Relaxed surfaces of V3Ni9Cu4 (P21/m)

Miller indices refer to the conventional cell with roughly a = 4.4 Å, b = 5.0 Å, c = 16.5 Å, beta = 95.8°. A slab's termination, or an adsorbate's site, needn't be the most stable one. Unless it was free, the lattice is the bulk crystal's, which may come from another functional.

A (001) slab (8 Cu, 18 Ni and 6 V atoms), relaxed in r2SCAN:
32
Lattice="4.346 0 0 0 4.9554 0 0 0 28.84" pbc="T T F"
Cu 4.192 2.484 7.316
Cu 2.021 3.717 7.275
Cu 4.192 4.949 7.316
Cu 2.039 1.239 7.359
Ni 1.268 0.001 9.363
Ni 3.459 1.239 9.383
Ni 1.268 2.477 9.363
V 3.432 3.717 9.423
V 0.495 1.239 11.349
Ni 2.682 2.48 11.392
Ni 0.523 3.717 11.365
Ni 2.682 4.953 11.392
Ni 4.105 0.001 13.4
Ni 1.925 1.239 13.415
Ni 4.105 2.477 13.4
V 1.931 3.717 13.434
V 3.331 1.239 15.406
Ni 1.157 2.478 15.44
Ni 3.336 3.717 15.425
Ni 1.157 4.955 15.44
Ni 2.58 0.003 17.448
Ni 2.58 2.475 17.448
Ni 0.392 1.239 17.475
V 0.42 3.717 17.491
V 1.83 1.239 19.417
Ni 3.994 2.479 19.477
Ni 1.803 3.717 19.457
Ni 3.994 4.955 19.477
Cu 1.07 0.006 21.524
Cu 1.07 2.471 21.524
Cu 3.223 3.717 21.481
Cu 3.24 1.239 21.565
